Relaxed structures from a DFT study of interstitial O at the coincidence interface of Si-terminated NiSi2(111) with Ti-terminated TiN(111)

They can include metastable forms and reference structures, such as a clean host or a free molecule. Learned potentials proposed many of the starting structures, and made any amorphous part.

A periodic cell (N36Ni35OSi70Ti48), relaxed in r2SCAN with the first 45 atoms held:
190
Lattice="9.52 3.2978 0 -7.616 6.5957 0 0 0 25.4853" pbc="T T T"
N 3.16 1.16 19.832
N 0.298 1.735 19.925
N 5.089 3.35 19.925
N -3.524 4.99 19.925
N -2.553 2.259 19.969
N 7.909 2.808 19.999
N 2.236 3.923 19.963
N -0.642 4.45 19.999
N -6.387 5.575 19.963
N 4.115 6.116 19.999
N 1.256 6.656 20.042
N -1.602 7.174 19.963
Ti 4.713 1.685 20.968
Ti 1.928 2.243 20.968
Ti -4.779 6.147 20.968
Ti -0.06 0.109 21.111
Ti 3.859 4.474 21.111
Ti -1.936 5.493 21.111
Ti -0.968 2.774 21.222
Ti -3.791 3.374 21.222
Ti 6.621 3.927 21.222
Ti 0.981 4.978 21.207
Ti 2.846 7.258 21.207
Ti -0.061 7.733 21.207
Si 1.123 2.339 23.24
Si 5.199 2.334 23.24
Si -4.46 5.403 23.24
Si 2.999 5.609 23.225
Si -0.523 5.67 23.225
Si 1.291 8.69 23.225
Si -2.553 2.259 23.274
Ni 3.16 1.16 23.7
Ni -0.689 1.115 23.899
Ni -2.493 4.446 23.899
Ni 5.044 4.515 23.899
Ni 1.221 4.475 24.158
Ni 3.162 7.718 24.158
Ni -0.617 7.777 24.158
Si -0.659 3.339 24.746
Si 3.171 3.349 24.654
Si 6.956 3.378 24.746
Si -6.358 6.672 24.654
Si -2.567 6.651 24.654
Si 5.086 6.657 24.746
Si 1.256 6.656 24.872
Si 3.172 1.16 0.644
Si -0.639 1.153 0.75
Si -2.531 4.458 0.751
Si 5.073 4.466 0.751
Si 1.272 4.465 0.903
Si -0.628 7.755 0.903
Si 3.171 7.753 0.902
Ni 3.212 3.333 1.548
Ni -2.576 6.638 1.546
Ni -6.34 6.7 1.545
Ni -0.655 3.332 1.588
Ni 6.974 3.395 1.594
Ni 5.116 6.647 1.594
Ni 1.275 6.659 1.699
Si 5.091 2.24 2.344
Si 1.287 2.274 2.343
Si -4.457 5.561 2.344
Si -2.53 2.261 2.404
Si -0.651 5.545 2.35
Si 3.201 5.542 2.357
Si 1.278 8.884 2.358
Si -0.621 3.348 3.912
Si 3.22 3.343 3.889
Si 6.995 3.376 3.92
Si -2.545 6.639 3.886
Si -6.329 6.687 3.887
Si 5.112 6.653 3.92
Si 1.291 6.662 3.968
Ni 5.123 2.225 4.673
Ni -2.512 2.265 4.747
Ni 1.307 2.291 4.671
Ni -0.625 5.549 4.662
Ni 3.207 5.549 4.675
Ni -4.46 5.553 4.671
Ni 1.289 8.88 4.678
Si 5.095 4.428 5.442
Si -2.533 4.488 5.449
Si -0.577 1.173 5.465
Si 3.197 1.159 5.46
Si 1.295 4.473 5.471
Si -0.594 7.739 5.473
Si 3.178 7.753 5.476
Si 5.116 2.222 7.021
Si -2.497 2.269 7.048
Si 1.341 2.27 7.023
Si 3.204 5.545 7.017
Si -4.432 5.584 7.021
Si -0.598 5.566 7.003
Si 1.319 8.861 7.02
Ni 3.218 1.164 7.745
Ni 5.085 4.426 7.728
Ni -2.5 4.524 7.738
Ni -0.544 1.152 7.768
Ni 1.319 4.48 7.794
Ni -0.568 7.716 7.796
Ni 3.176 7.758 7.8
Si 7.019 3.356 8.434
Si 5.128 6.661 8.437
Si -0.6 3.366 8.469
Si 3.205 3.285 8.688
Si 1.321 6.645 8.652
Si -6.21 6.686 8.71
Si -2.561 6.734 8.719
Si 5.104 4.437 10.049
Si -0.533 1.139 10.087
Si -2.491 4.535 10.055
Si 1.336 4.464 10.14
Si -0.566 7.712 10.151
Si 3.219 7.761 10.153
Ni 7.059 3.352 10.641
Ni 5.161 6.633 10.649
Ni -0.653 3.385 10.702
Ni 3.19 3.427 11.04
Ni 1.355 6.599 11.03
Ni -6.273 6.603 11.074
Ni -2.407 6.713 11.091
Si -2.489 2.238 11.601
Si 1.108 2.351 11.583
Si 1.304 8.794 11.589
Si 5.284 2.558 11.692
Si -4.212 5.294 11.67
Si -0.572 5.49 11.659
Si 3.375 5.641 11.684
Si 3.239 1.176 11.762
O -1.256 1.199 12.713
Ti 5.643 6.646 13.648
Ti -0.943 2.826 13.73
Ti 0.954 5.033 13.739
Ti 2.78 7.222 13.741
Ti -0.008 7.725 13.694
Ti -0.054 0.112 13.806
Ti 6.678 3.885 13.753
Ti 3.798 4.425 13.843
Ti -1.942 5.564 13.808
Ti 4.744 1.675 13.9
Ti 1.931 2.26 13.892
Ti -4.823 6.142 13.88
N -2.258 3.899 14.905
N -5.126 4.444 14.936
N 5.388 5.005 14.921
N 1.536 0.636 15.013
N 6.358 2.25 14.972
N 3.506 2.802 15.019
N 0.617 3.386 14.96
N 2.529 5.576 14.951
N -0.326 6.091 14.952
N -3.21 6.62 15.002
N 1.536 8.308 14.96
N -1.295 1.178 15.087
Ti 3.165 1.16 16.214
Ti 0.305 1.727 16.221
Ti -2.579 2.279 16.172
Ti 7.905 2.782 16.205
Ti 5.077 3.369 16.205
Ti 2.213 3.927 16.194
Ti -0.648 4.446 16.178
Ti -3.522 4.985 16.171
Ti -6.383 5.557 16.189
Ti 4.104 6.124 16.163
Ti 1.246 6.645 16.186
Ti -1.595 7.185 16.187
N -1.911 5.534 17.45
N -4.786 6.085 17.446
N -0.038 0.053 17.465
N 4.768 1.71 17.451
N 1.881 2.277 17.459
N -0.98 2.817 17.469
N -3.828 3.353 17.462
N 6.651 3.916 17.47
N 3.801 4.485 17.457
N 0.937 5.015 17.465
N 2.826 7.206 17.461
N -0.012 7.741 17.471
Ti 1.556 0.601 18.691
Ti -1.288 1.159 18.744
Ti 6.36 2.258 18.741
Ti 3.477 2.824 18.686
Ti 0.604 3.389 18.741
Ti -2.232 3.909 18.746
Ti -5.104 4.429 18.731
Ti 5.376 5.011 18.747
Ti -3.175 6.642 18.685
Ti 2.518 5.566 18.766
Ti -0.321 6.11 18.764
Ti 1.568 8.294 18.772

A periodic cell (N36Ni35OSi70Ti48), relaxed in r2SCAN with the first 45 atoms held:
190
Lattice="9.52 3.2978 0 -7.616 6.5957 0 0 0 25.4853" pbc="T T T"
N 3.16 1.16 19.832
N 0.298 1.735 19.925
N 5.089 3.35 19.925
N -3.524 4.99 19.925
N -2.553 2.259 19.969
N 7.909 2.808 19.999
N 2.236 3.923 19.963
N -0.642 4.45 19.999
N -6.387 5.575 19.963
N 4.115 6.116 19.999
N 1.256 6.656 20.042
N -1.602 7.174 19.963
Ti 4.713 1.685 20.968
Ti 1.928 2.243 20.968
Ti -4.779 6.147 20.968
Ti -0.06 0.109 21.111
Ti 3.859 4.474 21.111
Ti -1.936 5.493 21.111
Ti -0.968 2.774 21.222
Ti -3.791 3.374 21.222
Ti 6.621 3.927 21.222
Ti 0.981 4.978 21.207
Ti 2.846 7.258 21.207
Ti -0.061 7.733 21.207
Si 1.123 2.339 23.24
Si 5.199 2.334 23.24
Si -4.46 5.403 23.24
Si 2.999 5.609 23.225
Si -0.523 5.67 23.225
Si 1.291 8.69 23.225
Si -2.553 2.259 23.274
Ni 3.16 1.16 23.7
Ni -0.689 1.115 23.899
Ni -2.493 4.446 23.899
Ni 5.044 4.515 23.899
Ni 1.221 4.475 24.158
Ni 3.162 7.718 24.158
Ni -0.617 7.777 24.158
Si -0.659 3.339 24.746
Si 3.171 3.349 24.654
Si 6.956 3.378 24.746
Si -6.358 6.672 24.654
Si -2.567 6.651 24.654
Si 5.086 6.657 24.746
Si 1.256 6.656 24.872
Si 3.153 1.174 0.638
Si -0.661 1.169 0.746
Si -2.554 4.474 0.744
Si 5.051 4.478 0.747
Si 1.241 4.481 0.899
Si -0.647 7.772 0.896
Si 3.145 7.766 0.898
Ni 3.18 3.351 1.533
Ni -6.364 6.714 1.532
Ni -2.594 6.661 1.531
Ni -0.691 3.352 1.588
Ni 6.951 3.412 1.588
Ni 5.089 6.662 1.587
Ni 1.245 6.674 1.701
Si 1.252 2.291 2.32
Si 5.057 2.265 2.323
Si -4.478 5.582 2.315
Si 3.171 5.558 2.345
Si 1.25 8.903 2.346
Si -2.566 2.277 2.401
Si -0.685 5.565 2.352
Si -0.686 3.377 3.908
Si 3.159 3.378 3.866
Si 6.946 3.406 3.908
Si -6.374 6.715 3.864
Si -2.584 6.681 3.865
Si 5.064 6.685 3.906
Si 1.236 6.689 3.967
Ni 1.24 2.319 4.633
Ni 5.055 2.276 4.641
Ni -4.489 5.597 4.626
Ni -2.578 2.287 4.747
Ni -0.686 5.58 4.676
Ni 3.156 5.579 4.662
Ni 1.244 8.912 4.662
Si -0.638 1.207 5.447
Si 3.131 1.202 5.418
Si -2.599 4.511 5.441
Si 1.239 4.497 5.441
Si -0.665 7.793 5.427
Si 3.148 7.796 5.42
Si 5.029 4.462 5.453
Si -2.59 2.297 7.048
Si 1.242 2.313 6.979
Si 5.011 2.288 6.983
Si -4.486 5.639 6.971
Si -0.692 5.613 7.01
Si 3.131 5.589 6.992
Si 1.257 8.915 6.995
Ni 3.108 1.222 7.695
Ni -2.599 4.54 7.739
Ni -0.676 7.807 7.727
Ni 3.158 7.822 7.713
Ni -0.632 1.192 7.751
Ni 1.239 4.514 7.755
Ni 4.98 4.47 7.759
Si 1.256 6.733 8.434
Si -0.677 3.4 8.457
Si 6.93 3.423 8.456
Si 5.027 6.692 8.475
Si -2.667 6.778 8.595
Si 3.097 3.298 8.707
Si -6.297 6.737 8.693
Si -2.65 4.52 10.046
Si -0.634 1.188 10.078
Si 1.271 4.497 10.098
Si 4.948 4.457 10.09
Si -0.694 7.875 10.055
Si 3.187 7.851 10.068
Ni -0.747 3.445 10.7
Ni 6.953 3.485 10.694
Ni 5.036 6.617 10.729
Ni 1.303 6.784 10.652
Ni -2.605 6.776 10.899
Ni 3.03 3.429 11.112
Si -0.668 5.652 11.124
Ni -6.422 6.622 11.081
Si 3.098 5.667 11.636
Si -2.566 2.313 11.661
Si 0.865 2.307 11.708
Si 5.186 2.556 11.671
Si -4.352 5.329 11.65
Si 1.103 8.887 11.655
Si 3.11 1.191 11.763
O -0.32 6.009 12.705
Ti -3.853 3.377 13.717
Ti 6.673 3.839 13.685
Ti 2.814 7.214 13.75
Ti 0.011 0.061 13.821
Ti -0.943 2.806 13.762
Ti 3.781 4.433 13.797
Ti 0.968 4.995 13.831
Ti -1.92 5.557 13.811
Ti 0.005 7.708 13.832
Ti 4.725 1.672 13.897
Ti 1.931 2.273 13.896
Ti -4.787 6.143 13.893
N -1.285 1.162 14.913
N -2.248 3.892 14.925
N 5.397 4.994 14.886
N 1.556 0.632 15.019
N 6.352 2.243 14.971
N 3.513 2.815 15.018
N 0.62 3.369 14.997
N -5.113 4.444 14.953
N 2.54 5.568 14.98
N -3.185 6.618 15.019
N 1.568 8.304 14.986
N -0.323 6.077 15.087
Ti -2.558 2.247 16.14
Ti 3.158 1.159 16.218
Ti 0.289 1.714 16.197
Ti 7.914 2.809 16.181
Ti 5.088 3.372 16.18
Ti 2.216 3.913 16.215
Ti -0.656 4.429 16.213
Ti -3.498 4.978 16.186
Ti -6.366 5.546 16.2
Ti 4.125 6.108 16.166
Ti 1.279 6.659 16.234
Ti -1.601 7.2 16.228
N -0.035 0.051 17.463
N 4.766 1.717 17.457
N 1.878 2.269 17.459
N -0.981 2.799 17.471
N -3.816 3.344 17.459
N 6.657 3.914 17.462
N 3.808 4.481 17.459
N 0.944 5.01 17.483
N -1.906 5.533 17.471
N -4.776 6.085 17.452
N 2.843 7.202 17.477
N -0.005 7.75 17.48
Ti 1.557 0.606 18.689
Ti -1.286 1.159 18.744
Ti 6.364 2.262 18.742
Ti 3.486 2.822 18.688
Ti 0.609 3.381 18.745
Ti -2.235 3.903 18.748
Ti -5.107 4.43 18.736
Ti 5.381 5.01 18.742
Ti -3.175 6.64 18.692
Ti 2.523 5.565 18.776
Ti -0.32 6.105 18.777
Ti 1.568 8.297 18.777

A slab (N36Ni35OSi70Ti48, net moment 6.2 μB), relaxed in r2SCAN with the first 45 atoms held:
190
Lattice="9.52 3.2978 0 -7.616 6.5957 0 0 0 36.29" pbc="T T F"
N 3.157 1.159 12.534
N 0.295 1.735 12.628
N 5.086 3.35 12.628
N -3.527 4.989 12.628
N -2.555 2.259 12.672
N 7.907 2.807 12.701
N 2.234 3.922 12.666
N -0.645 4.449 12.701
N -6.39 5.574 12.666
N 4.113 6.116 12.701
N 1.253 6.656 12.745
N -1.605 7.173 12.666
Ti 4.711 1.685 13.67
Ti 1.925 2.243 13.67
Ti -4.781 6.147 13.67
Ti -0.062 0.108 13.814
Ti 3.856 4.473 13.814
Ti -1.939 5.492 13.814
Ti -0.971 2.774 13.925
Ti -3.793 3.373 13.925
Ti 6.619 3.927 13.925
Ti 0.979 4.978 13.91
Ti 2.844 7.257 13.91
Ti -0.063 7.733 13.91
Si 1.121 2.339 15.942
Si 5.196 2.333 15.942
Si -4.462 5.402 15.942
Si 2.997 5.608 15.928
Si -0.526 5.669 15.928
Si 1.288 8.69 15.928
Si -2.555 2.259 15.977
Ni 3.157 1.159 16.403
Ni -0.691 1.114 16.601
Ni -2.496 4.445 16.601
Ni 5.042 4.515 16.601
Ni 1.219 4.474 16.86
Ni 3.159 7.717 16.86
Ni -0.619 7.776 16.86
Si -0.662 3.339 17.449
Si 3.169 3.348 17.356
Si 6.954 3.377 17.449
Si -6.36 6.671 17.356
Si -2.569 6.651 17.356
Si 5.083 6.656 17.449
Si 1.253 6.656 17.575
O 5.065 3.361 5.354
Ti 4.756 1.758 6.433
Ti 6.608 3.898 6.434
Ti 3.826 4.432 6.434
Ti -0.041 0.062 6.511
Ti 1.861 2.255 6.521
Ti -0.988 2.795 6.512
Ti -3.818 3.38 6.524
Ti 0.955 5.003 6.515
Ti -1.921 5.576 6.512
Ti -4.765 6.121 6.508
Ti 2.849 7.186 6.515
Ti 0.004 7.742 6.527
N 6.332 2.257 7.65
N 3.475 2.812 7.643
N 1.564 0.605 7.658
N -1.284 1.16 7.666
N 0.616 3.361 7.665
N -2.23 3.91 7.669
N -5.098 4.463 7.665
N 5.379 5.012 7.654
N 2.52 5.566 7.665
N -0.329 6.099 7.667
N -3.188 6.649 7.654
N 1.571 8.303 7.668
Ti 3.165 1.152 8.858
Ti 0.302 1.714 8.888
Ti -2.546 2.253 8.896
Ti 7.918 2.816 8.893
Ti 5.066 3.359 8.866
Ti 2.21 3.925 8.882
Ti -0.647 4.457 8.896
Ti -3.509 4.999 8.887
Ti -6.371 5.557 8.884
Ti 4.098 6.107 8.894
Ti 1.249 6.659 8.908
Ti -1.608 7.195 8.882
N 4.755 1.712 10.136
N 1.885 2.269 10.138
N -4.78 6.098 10.139
N -0.037 0.053 10.161
N -0.971 2.806 10.17
N -3.822 3.354 10.169
N 6.645 3.91 10.168
N 3.797 4.477 10.158
N 0.944 5.013 10.174
N -1.904 5.544 10.161
N 2.831 7.208 10.174
N -0.017 7.749 10.173
Ti 1.559 0.604 11.382
Ti 6.358 2.259 11.436
Ti 3.474 2.821 11.376
Ti 0.605 3.381 11.44
Ti -5.106 4.432 11.439
Ti 5.375 5.01 11.448
Ti -3.178 6.65 11.382
Ti -1.287 1.155 11.453
Ti -2.235 3.908 11.451
Ti 2.515 5.564 11.476
Ti -0.323 6.11 11.475
Ti 1.567 8.294 11.474
Si 3.158 1.159 18.836
Si -0.653 1.153 18.946
Si -2.547 4.459 18.946
Si 5.057 4.465 18.946
Si 1.252 4.466 19.095
Si -0.642 7.753 19.095
Si 3.151 7.751 19.095
Ni 3.187 3.333 19.738
Ni -2.591 6.642 19.739
Ni -6.356 6.694 19.739
Ni -0.674 3.335 19.787
Ni 6.956 3.389 19.788
Ni 5.092 6.649 19.787
Ni 1.253 6.656 19.906
Si 5.064 2.244 20.545
Si 1.264 2.269 20.545
Si -4.473 5.562 20.546
Si -2.556 2.259 20.596
Si -0.678 5.545 20.561
Si 3.18 5.538 20.561
Si 1.257 8.883 20.562
Si -0.661 3.346 22.116
Si 3.172 3.345 22.085
Si 6.959 3.374 22.117
Si -6.358 6.677 22.086
Si -2.575 6.651 22.086
Si 5.077 6.655 22.117
Si 1.253 6.657 22.182
Ni 5.068 2.248 22.885
Ni -2.556 2.26 22.933
Ni 1.259 2.273 22.885
Ni -0.676 5.549 22.892
Ni 3.176 5.541 22.891
Ni -4.474 5.557 22.886
Ni 1.256 8.88 22.892
Si -0.645 1.173 23.688
Si 3.154 1.161 23.671
Si 5.065 4.445 23.688
Si -2.573 4.46 23.689
Si 1.249 4.463 23.671
Si -0.649 7.755 23.671
Si 3.151 7.753 23.671
Si -2.558 2.26 25.247
Si 1.253 2.263 25.22
Si 5.06 2.256 25.22
Si -4.465 5.558 25.221
Si -0.663 5.555 25.227
Si 3.161 5.551 25.226
Si 1.252 8.864 25.227
Ni -0.647 1.166 26.017
Ni 3.154 1.16 26.001
Ni 5.059 4.449 26.017
Ni -2.565 4.461 26.018
Ni 1.248 4.461 26.001
Ni -0.651 7.756 26.001
Ni 3.153 7.753 26.001
Si -0.656 3.363 26.793
Si 3.151 3.357 26.79
Si 6.967 3.357 26.792
Si -6.363 6.654 26.79
Si -2.558 6.659 26.791
Si 1.25 6.656 26.788
Si 5.055 6.652 26.792
Si -0.648 1.158 28.379
Si 3.158 1.156 28.372
Si -2.557 4.455 28.38
Si 1.253 4.454 28.372
Si 5.062 4.451 28.379
Si -0.65 7.752 28.372
Si 3.157 7.751 28.372
Ni -0.651 3.357 29.076
Ni 3.155 3.354 29.073
Ni 6.968 3.354 29.075
Ni -6.361 6.651 29.073
Ni -2.555 6.655 29.074
Ni 1.253 6.653 29.072
Ni 5.059 6.651 29.075
Si -2.555 2.256 29.788
Si 1.253 2.256 29.789
Si 5.061 2.257 29.789
Si -4.458 5.554 29.789
Si -0.65 5.556 29.786
Si 3.155 5.553 29.785
Si 1.256 8.851 29.785

A slab (N36Ni35OSi70Ti48, net moment 6.9 μB), relaxed in r2SCAN with the first 45 atoms held:
190
Lattice="9.52 3.2978 0 -7.616 6.5957 0 0 0 36.29" pbc="T T F"
N 3.157 1.159 12.534
N 0.295 1.735 12.628
N 5.086 3.35 12.628
N -3.527 4.989 12.628
N -2.555 2.259 12.672
N 7.907 2.807 12.701
N 2.234 3.922 12.666
N -0.645 4.449 12.701
N -6.39 5.574 12.666
N 4.113 6.116 12.701
N 1.253 6.656 12.745
N -1.605 7.173 12.666
Ti 4.711 1.685 13.67
Ti 1.925 2.243 13.67
Ti -4.781 6.147 13.67
Ti -0.062 0.108 13.814
Ti 3.856 4.473 13.814
Ti -1.939 5.492 13.814
Ti -0.971 2.774 13.925
Ti -3.793 3.373 13.925
Ti 6.619 3.927 13.925
Ti 0.979 4.978 13.91
Ti 2.844 7.257 13.91
Ti -0.063 7.733 13.91
Si 1.121 2.339 15.942
Si 5.196 2.333 15.942
Si -4.462 5.402 15.942
Si 2.997 5.608 15.928
Si -0.526 5.669 15.928
Si 1.288 8.69 15.928
Si -2.555 2.259 15.977
Ni 3.157 1.159 16.403
Ni -0.691 1.114 16.601
Ni -2.496 4.445 16.601
Ni 5.042 4.515 16.601
Ni 1.219 4.474 16.86
Ni 3.159 7.717 16.86
Ni -0.619 7.776 16.86
Si -0.662 3.339 17.449
Si 3.169 3.348 17.356
Si 6.954 3.377 17.449
Si -6.36 6.671 17.356
Si -2.569 6.651 17.356
Si 5.083 6.656 17.449
Si 1.253 6.656 17.575
O -1.287 1.161 5.304
Ti -0.075 0.109 6.444
Ti -0.985 2.737 6.444
Ti 6.719 3.936 6.444
Ti 4.764 1.721 6.501
Ti 1.897 2.268 6.515
Ti -3.834 3.366 6.52
Ti 3.811 4.466 6.504
Ti 0.927 4.992 6.507
Ti -1.919 5.536 6.504
Ti -4.793 6.114 6.502
Ti 2.826 7.219 6.508
Ti -0.018 7.743 6.522
N 1.56 0.614 7.649
N 3.485 2.816 7.648
N 2.523 5.562 7.649
N -3.187 6.653 7.638
N 6.337 2.26 7.657
N 0.618 3.352 7.657
N -2.236 3.898 7.66
N -5.104 4.465 7.656
N 5.386 5.013 7.661
N -0.332 6.094 7.659
N 1.56 8.308 7.66
N -1.291 1.158 7.776
Ti 3.169 1.164 8.855
Ti 0.319 1.72 8.893
Ti -2.572 2.274 8.908
Ti 7.911 2.784 8.906
Ti 5.077 3.363 8.869
Ti 2.221 3.919 8.88
Ti -0.651 4.445 8.881
Ti -3.519 5.011 8.879
Ti -6.38 5.565 8.87
Ti 4.097 6.118 8.891
Ti 1.25 6.643 8.9
Ti -1.603 7.187 8.88
N 4.757 1.711 10.136
N 1.886 2.269 10.138
N -4.783 6.099 10.136
N -0.036 0.052 10.163
N -0.97 2.807 10.172
N -3.826 3.362 10.17
N 6.645 3.91 10.172
N 3.798 4.48 10.158
N 0.943 5.01 10.171
N -1.906 5.54 10.158
N 2.827 7.211 10.171
N -0.016 7.741 10.173
Ti 1.56 0.6 11.382
Ti -1.287 1.156 11.45
Ti 6.356 2.259 11.441
Ti 3.472 2.82 11.379
Ti 0.604 3.384 11.441
Ti -5.106 4.431 11.438
Ti -3.178 6.649 11.382
Ti -2.232 3.911 11.453
Ti 5.374 5.008 11.452
Ti 2.515 5.564 11.476
Ti -0.323 6.11 11.473
Ti 1.57 8.294 11.475
Si 3.158 1.159 18.836
Si -0.654 1.153 18.946
Si -2.547 4.459 18.946
Si 5.057 4.465 18.946
Si 1.252 4.466 19.095
Si -0.643 7.753 19.095
Si 3.151 7.751 19.095
Ni 3.187 3.333 19.738
Ni -2.591 6.642 19.739
Ni -6.357 6.695 19.739
Ni -0.674 3.335 19.787
Ni 6.956 3.389 19.788
Ni 5.092 6.649 19.787
Ni 1.253 6.656 19.906
Si 5.064 2.244 20.545
Si 1.264 2.269 20.545
Si -4.473 5.562 20.546
Si -2.556 2.259 20.596
Si -0.678 5.545 20.561
Si 3.18 5.538 20.561
Si 1.257 8.883 20.562
Si -0.661 3.346 22.116
Si 3.172 3.345 22.085
Si 6.959 3.375 22.117
Si -6.358 6.678 22.086
Si -2.575 6.651 22.086
Si 5.077 6.655 22.117
Si 1.253 6.657 22.182
Ni 5.067 2.248 22.885
Ni -2.556 2.261 22.933
Ni 1.258 2.273 22.885
Ni -0.676 5.549 22.891
Ni 3.176 5.542 22.891
Ni -4.474 5.558 22.886
Ni 1.255 8.881 22.892
Si -0.645 1.174 23.688
Si 3.154 1.161 23.671
Si 5.064 4.445 23.688
Si -2.573 4.46 23.689
Si 1.249 4.464 23.671
Si -0.65 7.755 23.671
Si 3.151 7.754 23.671
Si -2.558 2.26 25.246
Si 1.252 2.263 25.22
Si 5.059 2.257 25.22
Si -4.466 5.559 25.221
Si -0.663 5.556 25.227
Si 3.161 5.551 25.226
Si 1.252 8.865 25.226
Ni -0.647 1.166 26.017
Ni 3.154 1.161 26.001
Ni 5.059 4.45 26.017
Ni -2.566 4.462 26.017
Ni 1.248 4.461 26.001
Ni -0.651 7.757 26.001
Ni 3.152 7.753 26
Si -0.656 3.363 26.793
Si 3.151 3.357 26.79
Si 6.967 3.358 26.792
Si -6.364 6.655 26.79
Si -2.559 6.66 26.791
Si 1.249 6.656 26.788
Si 5.054 6.652 26.792
Si -0.648 1.159 28.379
Si 3.157 1.157 28.372
Si -2.558 4.456 28.38
Si 1.252 4.455 28.372
Si 5.061 4.451 28.379
Si -0.651 7.753 28.372
Si 3.157 7.751 28.371
Ni -0.652 3.358 29.076
Ni 3.154 3.354 29.073
Ni 6.967 3.355 29.074
Ni -6.361 6.651 29.073
Ni -2.555 6.656 29.074
Ni 1.252 6.653 29.072
Ni 5.059 6.652 29.075
Si -2.555 2.257 29.788
Si 1.253 2.256 29.789
Si 5.061 2.258 29.789
Si -4.458 5.554 29.789
Si -0.651 5.557 29.786
Si 3.155 5.553 29.785
Si 1.255 8.851 29.785
